Relaxed surfaces of Pt2BP7F24 (R3m)

Miller indices refer to the conventional cell with roughly a = 11.8 Å, c = 14.0 Å. A slab's termination, or an adsorbate's site, needn't be the most stable one. Unless it was free, the lattice is the bulk crystal's, which may come from another functional.

A (10-11) slab (2 B, 48 F, 14 P and 4 Pt atoms), relaxed in r2SCAN+rVV10 with the first 34 atoms held:
68
Lattice="8.0332 0 0 -0.2658 8.0288 0 0 0 31.9565" pbc="T T F"
F 4.667 0.866 12.73
P 6.226 0.865 12.669
F 2.309 2.387 12.744
F 0.711 4.693 12.73
P 0.658 6.251 12.669
F 4.589 4.743 12.802
F 6.477 2.368 12.98
F 2.152 6.552 12.98
Pt 7.014 7.25 13.703
F 2.091 0.523 15.05
F 0.454 2.107 15.05
F 4.486 2.241 15.134
F 2.092 4.558 15.134
F 6.073 4.605 15.313
F 4.401 6.222 15.313
P 5.96 6.161 15.31
B 0.987 1.021 15.564
F 0.454 0.469 16.633
P 4.573 2.102 16.683
P 1.949 4.64 16.683
F 4.486 0.549 16.77
F 6.113 2.247 16.834
F 0.4 4.502 16.77
F 2.044 6.184 16.834
F 6.211 6.42 16.822
Pt 3.222 3.331 17.955
F 2.092 0.469 19.085
F 6.073 0.646 19.138
F 0.4 2.106 19.085
F 0.445 6.091 19.138
P 1.949 2.015 19.22
F 6.015 4.524 19.19
F 4.323 6.161 19.19
P 4.458 4.608 19.277
F 4.648 2.497 7.082
F 2.342 4.728 7.082
P 4.796 2.363 8.627
P 2.203 4.872 8.627
F 4.715 0.811 8.719
F 6.343 2.52 8.712
F 0.655 4.739 8.719
F 2.309 6.422 8.712
Pt 3.493 3.611 9.934
F 2.357 0.749 11.051
F 6.338 0.926 11.113
F 0.671 2.381 11.051
F 0.715 6.365 11.113
P 2.221 2.295 11.195
F 6.286 4.807 11.171
F 4.596 6.441 11.171
P 4.727 4.886 11.252
P 5.978 0.582 20.697
P 0.383 5.994 20.697
F 4.42 0.696 20.778
F 2.03 2.098 20.782
F 0.549 4.44 20.778
F 4.314 4.459 20.823
F 6.32 2.069 21.022
F 1.858 6.385 21.022
Pt 6.722 6.948 21.716
F 0.933 0.964 23.199
B 1.845 1.907 23.322
F 3.112 1.581 23.408
F 1.477 3.163 23.408
P 5.707 5.899 23.371
F 5.83 4.349 23.481
F 4.154 5.971 23.481
F 6.067 6.271 24.84

A (11-20) slab (2 B, 48 F, 14 P and 4 Pt atoms), relaxed in r2SCAN+rVV10:
68
Lattice="8.0332 0 0 -0.5315 11.1584 0 0 0 26.0356" pbc="T T F"
F 6.398 10.14 7.063
F 2.667 6.696 7.242
F 2.599 4.35 7.286
F 7.055 1.319 7.377
P 6.745 0.037 8.195
F 5.19 0.087 8.157
P 2.475 5.546 8.272
F 0.925 5.595 8.388
F 1.153 8.547 8.825
F 5.068 2.842 8.868
F 0.97 2.645 9.011
F 4.793 8.442 8.99
F 6.657 4.12 10.032
P 5.13 3.829 10.072
Pt 3.726 5.554 10.119
F 6.505 7.3 10.124
P 4.947 7.404 10.147
P 0.961 9.466 10.075
Pt 7.238 10.798 10.122
F 2.648 1.635 10.166
B 1.504 2.283 10.156
F 2.424 9.985 10.187
F 1.026 8.327 11.139
F 5.128 2.776 11.219
F 0.925 2.617 11.288
F 4.812 8.396 11.343
F 0.889 5.523 11.753
P 2.436 5.543 11.933
P 6.728 0.021 12.034
F 5.168 0.082 12.027
F 7.005 1.285 12.896
F 6.588 4.517 12.886
F 2.525 6.723 12.941
F 2.556 4.37 12.95
F 2.791 1.144 13.094
F 6.74 6.864 13.139
F 2.29 9.949 13.086
F 6.322 10.096 13.15
P 6.462 5.6 14.002
F 4.903 5.662 14.008
P 2.17 11.123 14.103
F 0.624 11.102 14.283
F 5.078 2.817 14.692
F 0.659 8.197 14.748
F 4.863 8.355 14.817
F 1.292 2.747 14.896
F 2.689 4.405 15.849
F 6.77 1.721 15.912
P 5.213 1.825 15.889
Pt 7.504 5.219 15.914
F 2.383 7.214 15.869
B 1.239 7.862 15.879
Pt 3.46 11.133 15.917
P 1.227 3.887 15.961
P 4.864 9.408 15.964
F 6.392 9.699 16.003
F 5.059 2.863 17.046
F 0.704 8.225 17.025
F 1.419 2.967 17.211
F 4.802 8.422 17.168
F 1.191 0.016 17.647
P 6.479 5.616 17.841
P 2.21 11.126 17.763
F 4.924 5.666 17.879
F 6.789 6.899 18.658
F 2.333 9.929 18.749
F 2.933 1.117 18.793
F 6.664 4.561 18.973

A (21-31) slab (3 B, 72 F, 21 P and 6 Pt atoms), relaxed in r2SCAN+rVV10 with the first 62 atoms held:
102
Lattice="8.0332 0 0 -0.7973 17.7054 0 0 0 29.4355" pbc="T T F"
F 2.044 14.097 11.527
F 2.418 5.521 11.563
F 0.932 0.934 11.743
F 0.454 9.654 11.784
F 4.486 9.812 11.799
P 2.481 0.913 11.905
Pt 7.28 6.471 11.891
P 1.949 12.652 12.092
F 0.977 3.751 12.183
F 4.854 3.828 12.225
F 0.4 12.569 12.232
F 2.091 8.242 12.502
F 1.826 17.18 12.485
F 5.807 17.362 12.452
B 0.987 8.919 12.735
F 2.575 1.702 13.241
P 4.573 10.39 13.243
F 6.113 10.588 13.311
F 6.743 1.792 13.46
F 0.445 15.058 13.623
F 4.323 15.145 13.638
P 6.226 6.229 13.817
F 4.667 6.285 13.792
Pt 3.222 12.062 13.819
F 4.933 0.34 13.918
P 6.492 0.311 13.863
F 0.454 8.911 13.938
F 4.486 9.045 14.023
F 2.357 4.72 14.387
F 6.015 13.685 14.379
P 4.458 13.8 14.419
F 6.339 4.843 14.525
F 6.477 7.146 15.048
P 0.393 15.661 15.061
F 2.309 6.94 15.165
F 1.887 16.07 15.202
F 0.719 2.497 15.423
F 4.752 2.655 15.437
F 0.4 11.482 15.382
P 1.949 11.462 15.543
Pt 6.748 17.02 15.53
P 2.215 5.495 15.731
F 0.445 14.3 15.821
F 0.666 5.412 15.87
F 4.323 14.377 15.863
F 2.357 1.085 16.14
F 2.092 10.023 16.123
F 6.073 10.205 16.09
B 1.253 1.762 16.374
P 4.839 3.233 16.881
F 6.379 3.431 16.949
F 2.044 12.251 16.88
F 6.211 12.34 17.098
F 0.711 7.901 17.262
F 4.589 7.988 17.276
F 4.136 16.833 17.431
Pt 3.488 4.905 17.458
P 5.96 10.859 17.502
P 5.694 16.777 17.456
F 0.719 1.755 17.576
F 4.401 10.888 17.556
F 4.752 1.888 17.662
F 2.569 1.147 7.162
F 2.55 3.411 7.792
F 4.117 16.92 8.158
P 2.453 2.007 8.455
F 0.908 1.937 8.625
F 6.48 6.892 8.773
P 4.267 17.507 9.593
F 5.814 17.683 9.595
F 6.521 8.979 9.87
F 0.992 4.524 9.98
F 4.899 4.58 9.994
Pt 3.76 1.505 10.187
F 4.709 7.484 10.173
P 6.265 7.483 10.199
F 4.187 16.167 10.383
F 2.106 11.883 10.75
F 6.559 3.108 10.767
P 5.001 3.236 10.786
P 0.924 5.115 11.426
F 6.276 6.525 18.032
P 4.72 6.647 18.064
F 5.829 15.41 18.19
F 6.756 0.014 18.661
P 0.665 8.543 18.686
F 2.148 9.014 18.783
F 0.921 13.869 18.956
F 0.681 4.32 19.082
P 2.232 4.282 19.192
Pt 7.033 9.901 19.158
F 3.134 13.421 19.249
B 1.88 13.041 19.299
F 0.811 7.205 19.484
F 4.583 7.231 19.505
F 2.387 2.835 19.746
F 1.576 11.836 19.735
F 2.387 5.045 20.539
P 6.035 9.846 21.125
F 4.482 9.973 21.172
F 6.146 8.577 22.023
F 6.397 10.923 22.19

A (13-41) slab (4 B, 96 F, 28 P and 8 Pt atoms), relaxed in r2SCAN+rVV10 with the first 80 atoms held:
136
Lattice="11.1711 0 0 -4.8211 17.0551 0 0 0 29.2354" pbc="T T F"
F 6.97 5.831 11.333
F 5.834 7.893 11.554
F 3.377 16.422 11.712
F -2.265 16.521 11.676
P 5.715 6.416 12.041
P 4.133 12.125 12.007
B -3.019 11.885 12.093
F 2.995 8.075 12.213
F 8.524 8.174 12.178
F 6.216 16.702 12.335
F 6.63 2.144 12.471
F 4.278 2.208 12.46
F 9.864 2.238 12.543
F 4.494 10.701 12.519
F 7.385 10.88 12.455
F 1.045 2.182 12.575
Pt 0.195 9.635 12.903
P 6.097 15.253 12.901
F -2.609 12.755 12.991
F -0.091 4.176 13.096
F 3.093 12.515 13.102
P -1.636 8.445 13.331
P 1.973 8.391 13.35
P -0.131 2.664 13.471
F 0.291 12.854 13.515
F 2.711 4.178 13.63
F 8.18 4.433 13.563
F -0.571 15.484 13.724
F -3.819 15.253 13.82
F 1.778 6.934 13.874
F -1.5 6.988 13.855
F 1.767 15.335 14.049
F 5.014 15.575 13.976
Pt 5.267 6.086 14.179
P 0.251 11.45 14.19
F 5.452 0.343 14.271
F 2.995 8.872 14.428
F 8.524 8.971 14.392
P 3.751 4.574 14.723
B 7.77 4.335 14.81
P 0.512 15.921 14.758
F 2.613 0.524 14.929
F 8.142 0.624 14.894
F 5.834 9.151 15.052
F 4.112 3.151 15.235
F 7.002 3.329 15.171
F 1.427 11.649 15.187
F -0.925 11.713 15.176
F 4.66 11.743 15.259
F 7.012 11.687 15.291
Pt -0.187 2.085 15.619
P 5.715 7.702 15.617
F 8.18 5.205 15.707
F 2.711 4.965 15.818
F 5.877 13.68 15.813
P 9.153 0.895 16.047
P 1.591 0.841 16.066
F -0.091 5.303 16.232
P 5.837 12.169 16.187
F -2.492 13.683 16.346
F 2.977 13.938 16.28
F -0.954 7.933 16.44
F 6.97 7.702 16.536
F -3.425 16.439 16.591
F 4.468 16.493 16.571
F 4.632 8.024 16.693
F 1.384 7.785 16.766
P -0.131 3.9 16.906
Pt 0.063 15.591 16.896
F 0.248 9.848 16.987
F 2.613 1.321 17.145
F 8.142 1.42 17.109
P -1.452 14.079 17.44
P 0.129 8.37 17.474
B 2.567 13.839 17.526
F -2.59 10.029 17.646
F 2.938 10.128 17.61
F 5.452 1.601 17.768
F 1.045 4.099 17.903
F 9.864 4.163 17.892
F 4.257 0.325 7.135
F 6.609 0.238 7.154
F 5.501 2.239 7.707
P 5.442 0.725 8.061
F 5.102 13.297 8.276
F -3.747 13.34 8.688
F 6.147 15.333 8.728
P 6.111 13.889 9.307
F -2.296 15.811 9.436
F 3.361 15.547 9.528
F -0.96 9.738 9.841
F 1.387 9.651 9.853
Pt 5.406 0.109 10.199
F 0.284 11.682 10.319
P -1.27 16.009 10.594
P 0.227 10.186 10.741
P 2.346 15.912 10.658
F 5.496 3.321 10.784
F 3.102 11.707 10.91
F -2.6 11.971 10.85
F 4.631 5.973 11.014
F -1.174 14.525 11.053
F 2.145 14.47 11.224
P 5.454 1.926 11.478
Pt 5.645 13.64 11.46
F -1.077 12.655 17.94
F 1.794 12.838 17.888
P 5.357 0.154 18.334
Pt 5.778 11.602 18.334
F 2.984 14.702 18.427
F -2.485 14.441 18.555
P 3.946 10.418 18.762
P 7.559 10.358 18.779
F 2.643 6.387 18.926
F 5.872 14.824 19.02
F 8.24 6.125 19.143
F 6.643 0.136 19.202
F 7.357 8.905 19.314
F 4.086 8.971 19.315
F 4.321 0.454 19.458
Pt -0.351 8.062 19.604
P 5.812 13.403 19.649
F 2.934 10.952 19.819
F -2.592 10.837 19.859
B 2.228 6.284 20.17
P -1.844 6.532 20.182
F 1.458 5.281 20.526
F -1.402 5.118 20.648
F 0.209 11.122 20.575
F 4.623 13.633 20.625
F 6.97 13.555 20.676
F 2.64 7.143 21.074
P 0.123 9.65 21.075
F 8.35 6.864 21.352
F 1.426 9.594 21.917
F -0.89 9.904 22.233

A (0001) slab (3 B, 72 F, 21 P and 6 Pt atoms), relaxed in r2SCAN+rVV10 with the first 43 atoms held:
102
Lattice="11.547 0 0 5.7735 10 0 0 0 27.7738" pbc="T T F"
F 9.881 4.346 11.592
F 13.213 4.346 11.592
F 8.704 6.384 11.592
F 14.39 6.384 11.592
F 10.37 9.27 11.592
F 12.724 9.27 11.592
F 11.547 1.359 11.7
F 6.951 9.32 11.7
F 16.143 9.32 11.7
P 9.722 5.613 12.484
P 13.372 5.613 12.484
P 11.547 8.775 12.484
Pt 11.547 6.667 13.198
F 8.716 5.032 13.517
F 14.378 5.032 13.517
F 11.547 9.936 13.517
F 4.634 2.676 13.696
F 6.913 2.676 13.696
B 5.773 3.333 13.675
F 5.773 4.649 13.696
F 10.384 2.817 13.947
F 12.71 2.817 13.947
F 7.632 7.584 13.947
F 15.462 7.584 13.947
F 8.795 9.598 13.947
F 14.299 9.598 13.947
P 11.547 2.194 14.779
P 7.674 8.903 14.779
P 15.42 8.903 14.779
Pt 0 0 15.037
P 11.547 6.667 15.414
F 11.547 3.193 15.972
F 8.538 8.404 15.972
F 14.556 8.404 15.972
F 4.107 1.013 16.074
F 7.439 1.013 16.074
F 2.931 3.051 16.074
F 8.616 3.051 16.074
F 4.597 5.936 16.074
F 6.95 5.936 16.074
F 10.37 5.987 16.182
F 12.724 5.987 16.182
F 11.547 8.026 16.182
F 10.373 2.57 7.05
F 12.721 2.57 7.05
F 7.412 7.698 7.05
F 15.682 7.698 7.05
F 8.586 9.732 7.05
F 14.508 9.732 7.05
P 11.547 2.095 7.957
P 7.587 8.953 7.957
P 15.507 8.953 7.957
Pt 0 0 8.716
F 11.547 3.277 8.966
F 8.611 8.362 8.966
F 14.483 8.362 8.966
F 10.41 6.01 9.213
F 12.684 6.01 9.213
B 11.547 6.667 9.217
F 11.547 7.98 9.213
F 3.938 0.933 9.442
F 7.609 0.933 9.442
F 2.777 2.944 9.442
F 8.77 2.944 9.442
F 4.612 6.123 9.442
F 6.935 6.123 9.442
P 3.877 2.238 10.294
P 7.67 2.238 10.294
P 5.773 5.523 10.294
Pt 5.773 3.333 10.578
P 0 0 10.926
F 2.989 1.726 11.462
F 8.558 1.726 11.462
F 5.773 6.548 11.462
P 3.95 2.28 16.965
P 7.597 2.28 16.965
P 5.773 5.439 16.965
Pt 5.773 3.333 17.678
F 2.94 1.697 17.994
F 8.607 1.697 17.994
F 5.773 6.605 17.994
B 0 0 18.158
F 11.547 1.315 18.184
F 6.912 9.343 18.184
F 16.182 9.343 18.184
F 9.612 4.203 18.57
F 13.482 4.203 18.57
F 8.446 6.223 18.57
F 14.648 6.223 18.57
F 10.381 9.574 18.57
F 12.713 9.574 18.57
P 9.647 5.57 19.322
P 13.447 5.57 19.322
P 11.547 8.86 19.322
Pt 11.547 6.667 19.466
P 5.773 3.333 19.901
F 8.899 5.138 20.619
F 14.195 5.138 20.619
F 11.547 9.724 20.619
F 4.596 2.654 20.662
F 6.951 2.654 20.662
F 5.773 4.693 20.662

A (01-12) slab (2 B, 48 F, 14 P and 4 Pt atoms), relaxed in r2SCAN+rVV10 with the first 24 atoms held:
68
Lattice="8.0332 0 0 0 11.547 0 0 0 25.4648" pbc="T T F"
F 2.044 2.831 11.097
F 2.044 8.716 11.097
F 6.211 3.009 11.253
F 6.211 8.538 11.253
F 1.825 5.773 11.459
F 6.015 0 11.638
P 4.458 0 11.759
B 0.722 5.773 12.175
F 0.188 4.634 12.56
F 0.188 6.913 12.56
F 0.445 1.163 12.689
F 4.22 4.597 12.714
F 4.22 6.95 12.714
F 0.445 10.384 12.689
F 4.323 1.177 12.776
F 4.323 10.37 12.776
P 0.393 0 13.728
P 4.307 5.773 13.731
F 5.848 5.773 13.94
F 1.887 0 14.16
F 1.826 2.931 14.324
F 1.826 8.616 14.324
F 5.807 3.021 14.485
F 5.807 8.526 14.485
F 4.366 1.175 7.093
F 0.694 4.612 7.064
F 0.694 6.935 7.064
F 4.366 10.372 7.093
P 4.504 0 8.105
P 0.657 5.773 8.101
F 6.053 0 8.242
F 2.149 5.773 8.531
F 2.071 2.831 8.743
F 2.071 8.716 8.743
F 6.061 2.762 8.903
F 6.061 8.785 8.903
Pt 7.036 5.773 9.575
Pt 3.223 0 9.929
F 0.395 1.656 9.89
P 1.946 1.818 9.921
P 1.946 9.729 9.921
F 0.395 9.891 9.89
P 5.973 3.883 9.988
F 4.414 3.951 10.026
F 4.414 7.596 10.026
P 5.973 7.664 9.988
Pt 6.748 0 15.158
F 0.133 4.14 15.436
F 0.133 7.407 15.436
P 1.681 3.961 15.485
Pt 2.963 5.773 15.496
P 1.681 7.586 15.485
P 5.713 1.905 15.571
P 5.713 9.642 15.571
F 4.156 1.885 15.682
F 4.156 9.662 15.682
F 1.737 2.965 16.68
F 1.737 8.582 16.68
F 6.016 2.766 16.83
F 6.016 8.781 16.83
F 1.614 0 17.033
F 5.789 5.773 17.153
P 4.241 5.773 17.319
B 0.507 0 17.741
F 8.003 1.136 18.125
F 8.003 10.411 18.125
F 4.122 4.597 18.331
F 4.122 6.95 18.331

A (02-21) slab (3 B, 72 F, 21 P and 6 Pt atoms), relaxed in r2SCAN+rVV10 with the first 61 atoms held:
102
Lattice="11.1711 0 0 -5.2033 9.8853 0 0 0 30.6798" pbc="T T F"
F 2.556 3.255 11.725
F 4.278 6.107 11.725
F 3.704 1.201 11.753
F 6.982 1.154 11.787
F 8.198 3.17 11.787
F 6.63 6.049 11.753
F 1.045 6.113 11.843
F -1.307 6.159 11.796
F -0.091 8.174 11.796
F -2.991 8.55 12.175
Pt 10.47 0.423 12.313
F -0.134 3.61 12.309
F 2.711 8.322 12.309
P -0.131 6.823 12.572
P -0.253 2.372 13.251
P 3.751 9.004 13.251
B -3.401 8.797 13.4
F 4.25 2.82 13.979
F 5.452 4.811 13.979
F -4.169 7.93 14.024
F -2.991 9.88 14.024
F 1.002 2.625 14.135
F 4.112 7.776 14.135
F -1.336 2.977 14.197
F 2.711 9.681 14.197
F 6.588 2.767 14.333
F 5.112 0.234 14.501
F 8.142 5.252 14.501
F 2.613 5.167 14.562
Pt -0.187 6.857 14.796
P 5.333 3.525 14.853
P -2.018 5.83 15.535
P -0.131 8.955 15.535
P 1.591 5.784 15.569
F -1.882 4.573 16.44
F -3.029 6.627 16.411
F 1.045 9.421 16.44
F -1.307 9.479 16.411
F -0.473 1.66 16.483
F 1.396 4.526 16.473
F 2.613 6.542 16.473
F -4.541 9.485 16.53
F 4.278 9.531 16.483
F 7.798 2.037 16.861
F 2.329 1.809 16.996
Pt 4.884 3.795 16.999
F 5.452 6.982 16.996
P 10.658 0.31 17.258
P 3.369 2.491 17.938
P 5.333 5.744 17.938
B 7.388 2.284 18.087
F 6.62 1.417 18.711
F 7.798 3.367 18.711
F -1.336 6.192 18.665
F -0.134 8.183 18.665
F 3.73 1.263 18.821
F 6.588 5.997 18.821
F 2.329 3.167 18.883
F 4.25 6.349 18.883
F -0.473 3.606 19.188
F 2.556 8.624 19.188
F 4.214 2.825 7.135
F 6.567 2.78 7.137
F 5.43 4.84 7.135
P 5.403 3.482 7.895
F -0.132 1.439 9.281
F 4.633 9.332 9.281
F -4.202 9.281 9.663
F 2.568 1.885 9.813
F 5.496 6.735 9.813
F 8.206 1.79 9.883
Pt 5.405 3.481 10.119
P 10.912 0.157 10.156
P 7.179 2.41 10.883
P 3.575 2.462 10.854
P 5.454 5.575 10.854
F 0.991 6.146 19.065
F -2.981 8.544 19.235
Pt 10.597 0.346 19.478
P -0.273 6.909 19.557
P -0.525 2.442 20.218
P -3.999 9.158 20.245
P 3.563 9.213 20.218
F 7.756 0.129 21.09
F 0.639 2.896 21.142
F 9.466 2.962 21.09
F 3.703 7.971 21.142
F 2.225 0.03 21.151
F 6.978 7.902 21.151
F 2.253 5.384 21.497
Pt -0.766 7.206 21.684
F 5.02 0.524 21.757
F 7.842 5.199 21.757
B 1.831 5.639 22.715
P -2.252 5.88 22.653
P -0.284 9.139 22.653
F 1.057 4.779 23.337
F 2.231 6.725 23.337
F -1.801 4.646 23.482
F 1.018 9.315 23.482
F -3.238 6.506 23.687
F -1.297 9.72 23.687

A (11-23) slab (3 B, 72 F, 21 P and 6 Pt atoms), relaxed in r2SCAN+rVV10 with the first 47 atoms held:
102
Lattice="8.0332 0 0 0.2658 18.1969 0 0 0 28.1992" pbc="T T F"
F 4.752 15.038 11.372
F 2.357 10.718 11.672
F 6.281 1.546 11.757
P 4.724 1.509 11.872
F 6.339 10.755 11.853
P 4.839 13.606 11.979
F 2.309 4.407 12.11
F 6.379 13.542 12.178
F 6.477 4.528 12.313
F 0.711 0.117 12.401
F 4.589 0.077 12.479
P 6.226 9.357 12.536
F 4.667 9.304 12.566
F 0.711 2.331 13.114
P 2.215 11.328 13.098
F 0.666 11.49 13.115
F 4.589 2.318 13.201
F 2.091 7.096 13.357
F 2.357 16.13 13.415
F 6.339 15.995 13.541
P 0.658 0.906 13.746
Pt 3.488 13.064 13.663
F 2.309 10.008 13.914
B 0.987 6.877 14.039
F 6.477 9.791 14.008
F 0.454 5.675 14.056
F 0.666 14.661 14.137
F 2.152 0.773 14.158
F 4.486 5.592 14.191
P 2.215 14.803 14.218
F 0.454 7.843 14.754
F 4.486 7.832 14.912
P 6.226 16.731 14.911
F 4.667 16.757 14.967
Pt 7.014 0.465 15.115
F 2.092 3.512 15.212
F 6.281 12.537 15.298
F 6.073 3.549 15.393
P 4.724 12.5 15.413
P 4.573 6.4 15.519
F 6.113 6.336 15.719
F 2.309 15.398 15.651
F 0.711 11.108 15.942
F 6.477 15.519 15.853
F 4.589 11.068 16.019
F 4.401 2.098 16.106
P 5.96 2.151 16.077
F 4.68 1.733 7.101
F 4.746 3.986 7.768
F 2.621 17.966 8.09
P 4.809 2.569 8.409
F 6.353 2.464 8.584
F 0.943 7.354 8.82
P 2.208 0.343 9.531
F 0.942 9.564 9.542
F 0.658 0.483 9.55
F 2.325 14.277 9.828
F 2.335 5.128 9.869
F 6.328 5.004 10
Pt 3.487 2.066 10.128
P 0.904 8.137 10.166
F 2.598 17.201 10.313
F 0.684 12.875 10.538
B 1.233 14.067 10.527
F 0.663 3.655 10.601
F 2.395 8.002 10.576
P 2.213 3.802 10.68
F 4.75 12.798 10.652
F 0.685 15.053 11.199
P 6.231 5.743 11.373
F 4.671 5.783 11.426
Pt 7.279 7.677 11.563
P 1.958 4.119 16.642
F 0.409 4.295 16.667
F 0.815 13.314 16.687
F 4.583 13.31 16.741
F 2.097 18.053 16.901
F 2.034 8.904 17.08
Pt 3.231 5.849 17.205
F 5.908 8.732 17.268
P 0.611 11.887 17.29
F 2.027 2.796 17.459
F 6.206 2.581 17.55
F 0.358 7.345 17.641
F 0.473 16.612 17.595
B 0.99 17.821 17.571
P 1.899 7.526 17.794
F 2.063 11.664 17.811
F 0.167 0.585 18.275
P 5.918 9.566 18.588
Pt 6.914 11.527 18.599
F 6.088 5.407 18.746
P 4.543 5.338 18.93
F 4.383 9.455 18.87
F 6.155 14.682 18.986
F 1.902 8.038 19.265
F 4.453 3.925 19.577
F 6.403 8.459 19.57
P 5.995 13.262 19.608
F 4.45 13.319 19.81
F 4.434 6.183 20.233
F 6.437 13.589 21.065

A (10-10) slab (4 B, 96 F, 28 P and 8 Pt atoms), relaxed in r2SCAN+rVV10 with the first 72 atoms held:
136
Lattice="11.547 0 0 0 13.4456 0 0 0 29.9048" pbc="T T F"
F 2.765 3.944 11.263
F 8.782 3.944 11.263
P 5.773 7.432 11.633
P 5.773 0.655 11.72
P 1.9 5.136 11.762
P 9.647 5.136 11.762
P 1.825 11.914 11.805
P 9.722 11.914 11.805
F 4.597 8.324 12.129
F 6.95 8.324 12.129
F 1.139 1.738 12.201
F 10.408 1.738 12.201
F 1.177 8.216 12.179
F 10.37 8.216 12.179
F 4.611 1.487 12.343
F 6.936 1.487 12.343
F 3.021 5.969 12.457
F 8.526 5.969 12.457
F 2.843 12.806 12.576
F 8.704 12.806 12.576
F 5.773 12.908 12.718
F 5.773 6.399 12.795
B 0 1.759 12.859
Pt 0 4.879 12.859
P 0 8.984 12.859
Pt 0 11.199 12.859
F 3.915 10.451 13.777
F 7.632 10.451 13.777
F 4.107 3.842 13.872
F 7.439 3.842 13.872
F 0 1.738 14.174
F 0 8.216 14.218
F 2.942 1.917 14.558
F 8.605 1.917 14.558
F 3.009 8.426 14.596
F 8.538 8.426 14.596
P 0 11.914 14.967
P 3.948 2.95 15.138
P 7.599 2.95 15.138
P 0 5.136 15.053
P 3.873 9.618 15.095
P 7.674 9.618 15.095
F 4.634 6.22 15.535
F 6.913 6.22 15.535
F 4.596 12.698 15.513
F 6.951 12.698 15.513
F 1.177 12.806 15.462
F 10.37 12.806 15.462
F 1.163 5.969 15.676
F 10.384 5.969 15.676
F 2.752 10.451 15.791
F 8.795 10.451 15.791
F 2.931 3.842 15.91
F 8.616 3.842 15.91
F 0 3.944 16.051
F 0 10.88 16.128
P 5.773 0.02 16.192
Pt 5.773 2.236 16.192
B 5.773 6.241 16.192
Pt 5.773 9.361 16.192
F 1.858 1.487 17.11
F 9.689 1.487 17.11
F 1.666 8.324 17.205
F 9.881 8.324 17.205
F 5.773 6.22 17.508
F 5.773 12.698 17.552
F 2.831 6.399 17.891
F 8.716 6.399 17.891
F 2.765 12.908 17.929
F 8.782 12.908 17.929
P 5.773 2.95 18.3
P 5.773 9.618 18.386
F 3.917 1.411 7.034
F 7.63 1.411 7.034
F 4.136 8.389 7.195
F 7.411 8.389 7.195
F 2.993 6.436 7.824
F 8.554 6.436 7.824
F 3.043 12.879 7.973
F 8.504 12.879 7.973
P 3.875 0.671 8.406
P 7.672 0.671 8.406
P 3.957 7.485 8.448
P 7.59 7.485 8.448
F 4.599 3.767 8.834
F 6.948 3.767 8.834
F 4.636 10.713 8.935
F 6.911 10.713 8.935
F 2.741 1.525 9.046
F 8.806 1.525 9.046
F 2.904 8.344 9.204
F 8.643 8.344 9.204
Pt 5.773 0.443 9.524
P 5.773 4.54 9.513
Pt 5.773 6.756 9.517
B 5.773 10.74 9.595
F 1.859 5.952 10.431
F 9.688 5.952 10.431
F 1.665 12.801 10.536
F 9.882 12.801 10.536
F 5.773 3.779 10.876
F 5.773 10.722 10.909
F 2.82 10.875 11.215
F 8.727 10.875 11.215
P 1.896 0.651 18.426
P 9.651 0.651 18.426
P 1.822 7.429 18.468
P 9.725 7.429 18.468
F 1.179 3.734 18.791
F 10.368 3.734 18.791
F 4.596 3.84 18.796
F 6.951 3.84 18.796
F 1.14 10.694 18.824
F 10.407 10.694 18.824
F 4.61 10.442 19.014
F 6.937 10.442 19.014
F 3.024 1.469 19.132
F 8.523 1.469 19.132
F 2.84 8.31 19.25
F 8.707 8.31 19.25
F 5.773 8.41 19.362
Pt 0 0.388 19.524
F 5.773 1.912 19.457
P 0 4.49 19.48
Pt 0 6.705 19.515
B 0 10.675 19.478
F 0 3.694 20.825
F 0 10.575 20.789
P 0 7.363 21.644
P 0 0.548 21.731
F 1.179 8.22 22.183
F 10.368 8.22 22.183
F 1.167 1.327 22.407
F 10.38 1.327 22.407
F 0 12.731 22.633
F 0 6.265 22.747
